Relaxed structures from a DFT study of C on O's site next to interstitial Ga in Ga2O3 (C2/m); on the Ga site with 4 O at 1.84 to 1.87 Å and the O site with 3 Ga at 1.84 to 1.94 Å

They can include metastable forms, forms that only their symmetry keeps from distorting, and reference structures, such as a clean host or a free molecule. Many lattices were held, and may come from another functional. Learned potentials proposed many of the starting structures, and made any amorphous part.

A supercell with the defect (1 C, 69 Ga and 101 O atoms, charge +3), relaxed in r2SCAN:
171
Lattice="-3.3507 -4.5598 -11.2842 -1.3888 -12.1593 5.641 -10.8679 6.0797 -5.6454" pbc="T T T"
Ga -13.609 1.534 -15.376
O -13.024 -1.463 -13.582
O -13.045 1.478 -13.578
O -13.021 -4.551 -13.502
Ga -11.898 0.024 -13.464
Ga -10.199 -3.087 -12.973
O -9.186 -4.589 -12.678
O -9.088 -1.695 -12.597
Ga -13.371 -6.093 -12.345
Ga -13.407 -3.08 -12.324
O -11.549 -2.99 -11.673
O -11.516 -6.083 -11.637
O -5.383 -4.582 -11.636
O -11.783 0.002 -11.63
O -13.551 -7.631 -10.931
O -7.462 -6.096 -10.934
O -13.562 -4.56 -10.943
O -7.414 -3.099 -10.908
O -9.596 1.496 -10.527
Ga -11.653 -10.574 -10.305
Ga -5.589 -6.095 -10.258
Ga -11.758 1.554 -10.302
Ga -11.692 -7.593 -10.199
Ga -11.691 -4.57 -10.234
Ga -5.554 -3.058 -10.222
Ga -11.671 -1.54 -10.229
O -9.776 -1.527 -9.955
O -9.785 -7.599 -9.913
O -3.682 -6.095 -9.946
O -9.792 -4.559 -9.934
O -9.791 -10.647 -9.792
Ga -8.708 -0.067 -9.688
Ga -8.774 -9.098 -9.59
Ga -8.795 -6.075 -9.619
Ga -8.784 -3.055 -9.637
O -5.926 -7.622 -9.109
O -12.075 -6.071 -9.076
O -5.919 -4.579 -9.097
O -12.043 -3.036 -9.088
O -5.878 -1.54 -9.069
O -11.933 0.048 -9.125
O -11.934 3.018 -9.107
O -11.865 -12.18 -8.959
O -12.002 -9.147 -9.042
O -8.617 -12.172 -7.853
O -8.288 -6.043 -7.854
O -8.307 -3.025 -7.867
O -8.37 0.034 -7.911
O -8.269 -9.056 -7.829
Ga -10.584 -12.142 -7.49
Ga -5.402 -10.648 -7.309
Ga -5.514 -7.635 -7.339
Ga -11.586 -6.057 -7.304
Ga -5.52 -4.537 -7.329
Ga -11.572 -3.029 -7.309
Ga -5.425 -1.521 -7.297
Ga -11.563 0.016 -7.31
Ga -11.585 3.051 -7.306
Ga -11.539 -9.127 -7.242
O -4.42 -9.098 -7.052
O -4.523 -6.084 -7.094
O -10.566 1.54 -7.051
O -4.404 -12.162 -7.017
O -10.575 -7.553 -7.028
O -10.58 -4.544 -7.024
O -4.44 -3.069 -7.037
O -10.579 -1.507 -7.036
O -10.577 4.563 -7.019
Ga -8.674 -7.531 -6.678
Ga -8.684 -4.534 -6.693
Ga -2.572 -2.974 -6.69
Ga -8.674 -1.51 -6.722
Ga -8.672 1.512 -6.713
Ga -8.558 -13.811 -6.625
Ga -8.599 -10.49 -6.584
C -10.593 -10.584 -6.394
Ga -2.979 -6.087 -6.141
O -6.719 -13.699 -6.021
O -6.764 -10.648 -6.02
O -13.009 -9.111 -6.013
O -6.76 -7.567 -5.982
O -12.919 -6.075 -5.997
O -6.793 -4.536 -5.992
O -6.792 -1.496 -6.025
O -6.78 1.523 -6.046
O -8.731 -12.297 -5.257
O -8.834 -6.05 -5.277
O -8.843 -3.027 -5.305
O -2.731 -1.499 -5.278
O -8.831 0.019 -5.326
O -8.819 3.067 -5.287
O -8.732 -8.972 -5.198
O -2.795 -7.685 -5.197
O -2.829 -4.471 -5.202
Ga -6.904 2.97 -4.693
Ga -6.904 -12.179 -4.583
Ga -13.091 -7.577 -4.609
Ga -6.95 -6.063 -4.612
Ga -6.987 -3.018 -4.603
Ga -6.952 -0.012 -4.611
Ga -6.917 -9.09 -4.542
O -5.049 -15.171 -4.279
O -5.014 -12.159 -4.283
O -5.041 -9.164 -4.266
O -11.174 -7.601 -4.305
O -4.987 -6.072 -4.335
O -11.172 -4.561 -4.257
O -5.092 -2.973 -4.274
O -11.144 -1.526 -4.269
O -5.057 0.028 -4.267
O -11.183 1.468 -4.287
Ga -10.252 3.001 -4.088
Ga -4.021 -13.673 -3.991
Ga -4.006 -10.659 -3.974
Ga -10.135 -9.072 -4.019
Ga -10.179 -6.079 -3.981
Ga -10.162 -3.051 -3.989
Ga -4.058 -1.482 -3.971
Ga -10.135 -0.021 -3.992
Ga -4.135 -7.642 -3.865
Ga -4.177 -4.485 -3.869
O -7.313 1.537 -3.467
O -7.303 -10.645 -3.449
O -7.215 -7.557 -3.404
O -7.259 -4.558 -3.439
O -7.353 -1.505 -3.445
O -3.577 -13.67 -2.214
O -3.552 -10.633 -2.202
O -9.741 -9.141 -2.245
O -3.55 -7.591 -2.161
O -9.673 -6.102 -2.207
O -3.565 -4.556 -2.17
O -9.669 -3.052 -2.218
O -3.547 -1.547 -2.211
O -3.494 1.466 -2.213
Ga -6.803 -10.642 -1.687
Ga -6.823 -4.56 -1.662
Ga -6.845 -1.537 -1.676
Ga -6.81 -7.59 -1.627
O -5.822 -12.159 -1.371
O -5.822 -9.117 -1.356
O -11.932 -4.591 -1.367
O -5.833 -3.044 -1.384
O -5.826 -6.072 -1.31
Ga -10.07 -7.603 -1.061
Ga -10.035 -4.561 -1.074
Ga -3.925 -0.039 -1.055
Ga -3.921 -12.145 -1.044
Ga -3.906 -9.137 -1.029
Ga -3.913 -6.07 -1.012
Ga -3.938 -3.037 -1.018
O -2.026 -6.077 -0.357
O -8.16 -4.572 -0.359
O -2.044 -3.058 -0.358
O -2.025 -9.118 -0.344
O -8.153 -7.607 -0.315
O -4.054 -7.598 0.345
O -4.093 -10.623 0.361
O -10.195 -6.127 0.387
O -4.108 -4.578 0.376
Ga -2.164 -7.609 1.049
Ga -2.225 -4.59 1.043
Ga -2.207 -10.635 1.054
O -6.424 -9.113 1.386
Ga -5.379 -7.603 1.573
Ga -5.416 -10.64 1.676
O -2.566 -12.16 2.2
O -2.572 -9.109 2.218
O -2.585 -6.107 2.216
Ga -2.109 -12.161 3.971
Ga -2.025 -9.136 3.97
